Relaxed structures: Fm-3m LiF(100) on Pnma La2TiO5(100)

6 cells of LiF(100) on 1 of La2TiO5(100), with [001] along [010]; the film is strained by −1.2% and −4.4% in the plane and +2.2% along its normal. The learned potential PET-MAD placed the film on the substrate, for up to three pairs of terminations. DFT then relaxed up to 6 Å on each side of the interface, with the rest of the substrate held and the rest of the film rigid, and the same atoms of each slab alone.

The interface (54 F, 16 La, 54 Li, 40 O and 8 Ti atoms), relaxed in r2SCAN+rVV10:
172
Lattice="3.9194 0 0 0 11.378 0 0 0 53.76" pbc="T T F"
O 1.032 2.656 7.231
O 2.152 6.862 7.233
La 1.006 8.632 7.934
La 1.021 4.947 8.084
Ti 1.013 1.663 8.648
O 1.003 11.027 8.851
O 2.96 1.522 9.234
O 2.921 8.739 9.234
O 2.931 5.195 9.478
O 0.915 7.019 9.695
O 0.998 3.172 9.795
Ti 2.892 6.992 10.069
La 2.953 10.841 10.482
La 2.953 3.267 11.085
O 2.911 7.204 11.815
O 0.986 10.202 11.945
O 2.939 1.163 12.199
O 0.98 3.755 12.515
La 0.98 8.131 13.159
La 0.98 0.696 13.601
Ti 0.98 4.234 14.234
O 2.939 8.293 14.515
O 0.98 6.08 14.602
O 2.939 4.272 14.721
O 0.98 9.961 14.991
O 2.939 0.391 15.11
O 0.98 2.604 15.196
Ti 2.939 9.923 15.477
La 2.939 6.385 16.111
La 2.939 2.442 16.552
O 2.939 9.444 17.196
O 0.98 6.853 17.513
O 2.939 4.526 17.697
O 0.98 1.934 18.013
La 0.98 8.936 18.657
La 0.98 4.993 19.099
Ti 0.98 1.455 19.732
O 2.939 8.774 20.013
O 0.98 10.988 20.1
O 2.939 1.417 20.219
O 0.98 7.106 20.489
O 2.939 5.298 20.608
O 0.98 3.085 20.694
Ti 2.939 7.144 20.975
La 2.939 10.682 21.609
La 2.939 3.247 22.05
O 2.939 7.623 22.694
O 0.979 10.209 22.963
O 2.939 1.147 23.252
O 0.982 3.88 23.541
La 0.979 8.108 24.082
La 0.979 0.584 24.644
Ti 0.981 4.29 25.283
O 2.938 8.17 25.444
O 0.981 6.162 25.525
O 2.945 4.269 25.656
O 0.979 9.868 25.913
O 0.977 2.507 26.087
O 2.937 0.335 26.319
Ti 2.944 9.741 26.484
La 2.94 6.324 27.023
La 2.931 2.525 27.348
O 1.013 4.732 27.701
O 2.949 8.882 27.984
F 0.962 1.814 29.21
Li 1.026 3.998 29.443
Li 3.011 9.203 29.821
F 2.982 3.596 29.872
Li 1.073 11.124 29.917
F 3.014 11.325 30.101
F 3.007 7.271 30.209
Li 3.215 1.778 30.312
F 1.046 9.291 30.256
Li 1.047 7.404 30.352
Li 3.002 5.445 30.479
F 1.044 5.505 30.455
Li 3.019 11.178 32.099
F 3.04 1.754 32.185
Li 1.057 9.348 32.177
F 1.063 11.288 32.179
Li 1.055 5.481 32.346
F 1.055 7.419 32.334
Li 3.014 7.444 32.307
F 3.016 9.327 32.307
F 1.061 3.569 32.394
Li 3.017 3.612 32.401
F 3.014 5.479 32.376
Li 1.09 1.731 32.478
Li 1.059 7.434 34.339
F 1.06 9.328 34.345
Li 3.02 9.323 34.295
Li 1.062 11.178 34.347
F 3.022 11.227 34.333
F 1.067 1.709 34.372
Li 3.029 1.702 34.421
Li 1.061 3.63 34.38
F 3.022 3.594 34.382
F 1.06 5.513 34.379
Li 3.019 5.53 34.378
F 3.019 7.418 34.358
Li 1.062 1.723 36.398
F 3.022 1.723 36.398
F 1.062 3.619 36.398
Li 3.022 3.619 36.398
Li 1.062 5.515 36.398
F 3.022 5.515 36.398
F 1.062 7.412 36.398
Li 3.022 7.412 36.398
Li 1.062 9.308 36.398
F 3.022 9.308 36.398
F 1.062 11.204 36.398
Li 3.022 11.204 36.398
F 1.062 1.723 38.425
Li 3.022 1.723 38.425
Li 1.062 3.619 38.425
F 3.022 3.619 38.425
F 1.062 5.515 38.425
Li 3.022 5.515 38.425
Li 1.062 7.412 38.425
F 3.022 7.412 38.425
F 1.062 9.308 38.425
Li 3.022 9.308 38.425
Li 1.062 11.204 38.425
F 3.022 11.204 38.425
Li 1.062 1.723 40.453
F 3.022 1.723 40.453
F 1.062 3.619 40.453
Li 3.022 3.619 40.453
Li 1.062 5.515 40.453
F 3.022 5.515 40.453
F 1.062 7.412 40.453
Li 3.022 7.412 40.453
Li 1.062 9.308 40.453
F 3.022 9.308 40.453
F 1.062 11.204 40.453
Li 3.022 11.204 40.453
F 1.062 1.723 42.481
Li 3.022 1.723 42.481
Li 1.062 3.619 42.481
F 3.022 3.619 42.481
F 1.062 5.515 42.481
Li 3.022 5.515 42.481
Li 1.062 7.412 42.481
F 3.022 7.412 42.481
F 1.062 9.308 42.481
Li 3.022 9.308 42.481
Li 1.062 11.204 42.481
F 3.022 11.204 42.481
Li 1.067 1.722 44.52
F 3.024 1.723 44.515
F 1.064 3.619 44.515
Li 3.027 3.618 44.52
Li 1.067 5.514 44.52
F 3.024 5.515 44.515
F 1.064 7.412 44.515
Li 3.027 7.411 44.52
Li 1.067 9.307 44.52
F 3.024 9.308 44.515
F 1.064 11.204 44.515
Li 3.027 11.203 44.52
Li 3.025 1.72 46.496
Li 1.065 3.616 46.496
Li 3.025 5.513 46.496
Li 1.065 7.409 46.496
Li 3.025 9.305 46.496
Li 1.065 11.202 46.496
F 1.065 1.723 46.577
F 3.025 3.619 46.577
F 1.065 5.516 46.577
F 3.025 7.412 46.577
F 1.065 9.308 46.577
F 3.025 11.205 46.577

The strained slab of Fm-3m LiF(100) alone (54 F and 54 Li atoms), relaxed in r2SCAN+rVV10:
108
Lattice="3.9194 0 0 0 11.378 0 0 0 30.24" pbc="T T F"
F 1.066 1.711 6.984
Li 3.027 1.71 7.043
Li 1.067 3.606 7.043
F 3.026 3.607 6.984
F 1.066 5.503 6.985
Li 3.027 5.503 7.044
Li 1.067 7.399 7.044
F 3.026 7.4 6.984
F 1.066 9.296 6.986
Li 3.026 9.295 7.044
Li 1.066 11.192 7.043
F 3.026 11.193 6.984
Li 1.065 1.711 9.024
F 3.026 1.711 9.035
F 1.066 3.607 9.034
Li 3.026 3.607 9.022
Li 1.066 5.503 9.022
F 3.025 5.503 9.034
F 1.066 7.4 9.035
Li 3.025 7.4 9.025
Li 1.065 9.296 9.02
F 3.026 9.296 9.035
F 1.066 11.193 9.035
Li 3.025 11.193 9.025
F 1.065 1.712 11.064
Li 3.024 1.712 11.065
Li 1.065 3.608 11.065
F 3.025 3.608 11.064
F 1.065 5.504 11.064
Li 3.024 5.504 11.063
Li 1.064 7.401 11.066
F 3.025 7.401 11.064
F 1.065 9.297 11.064
Li 3.025 9.297 11.062
Li 1.065 11.193 11.065
F 3.025 11.194 11.064
Li 1.064 1.712 13.093
F 3.024 1.712 13.093
F 1.064 3.608 13.093
Li 3.024 3.608 13.093
Li 1.064 5.505 13.093
F 3.024 5.505 13.093
F 1.064 7.401 13.093
Li 3.024 7.401 13.093
Li 1.064 9.297 13.093
F 3.024 9.297 13.093
F 1.064 11.194 13.093
Li 3.024 11.194 13.093
F 1.064 1.712 15.121
Li 3.024 1.712 15.121
Li 1.064 3.608 15.121
F 3.024 3.608 15.121
F 1.064 5.505 15.121
Li 3.024 5.505 15.121
Li 1.064 7.401 15.121
F 3.024 7.401 15.121
F 1.064 9.297 15.121
Li 3.024 9.297 15.121
Li 1.064 11.194 15.121
F 3.024 11.194 15.121
Li 1.064 1.712 17.149
F 3.024 1.712 17.149
F 1.064 3.608 17.149
Li 3.024 3.608 17.149
Li 1.064 5.505 17.149
F 3.024 5.505 17.149
F 1.064 7.401 17.149
Li 3.024 7.401 17.149
Li 1.064 9.297 17.149
F 3.024 9.297 17.149
F 1.064 11.194 17.149
Li 3.024 11.194 17.149
F 1.064 1.712 19.177
Li 3.024 1.712 19.177
Li 1.064 3.608 19.177
F 3.024 3.608 19.177
F 1.064 5.505 19.177
Li 3.024 5.505 19.177
Li 1.064 7.401 19.177
F 3.024 7.401 19.177
F 1.064 9.297 19.177
Li 3.024 9.297 19.177
Li 1.064 11.194 19.177
F 3.024 11.194 19.177
Li 1.069 1.711 21.216
F 3.026 1.712 21.21
F 1.066 3.608 21.21
Li 3.029 3.607 21.216
Li 1.069 5.504 21.216
F 3.026 5.505 21.21
F 1.066 7.401 21.21
Li 3.029 7.4 21.216
Li 1.069 9.296 21.216
F 3.026 9.297 21.21
F 1.066 11.194 21.21
Li 3.029 11.193 21.216
Li 3.027 1.71 23.192
Li 1.067 3.606 23.192
Li 3.027 5.502 23.192
Li 1.067 7.399 23.192
Li 3.027 9.295 23.192
Li 1.067 11.191 23.192
F 1.067 1.712 23.273
F 3.027 3.609 23.273
F 1.067 5.505 23.273
F 3.027 7.402 23.273
F 1.067 9.298 23.273
F 3.027 11.194 23.273
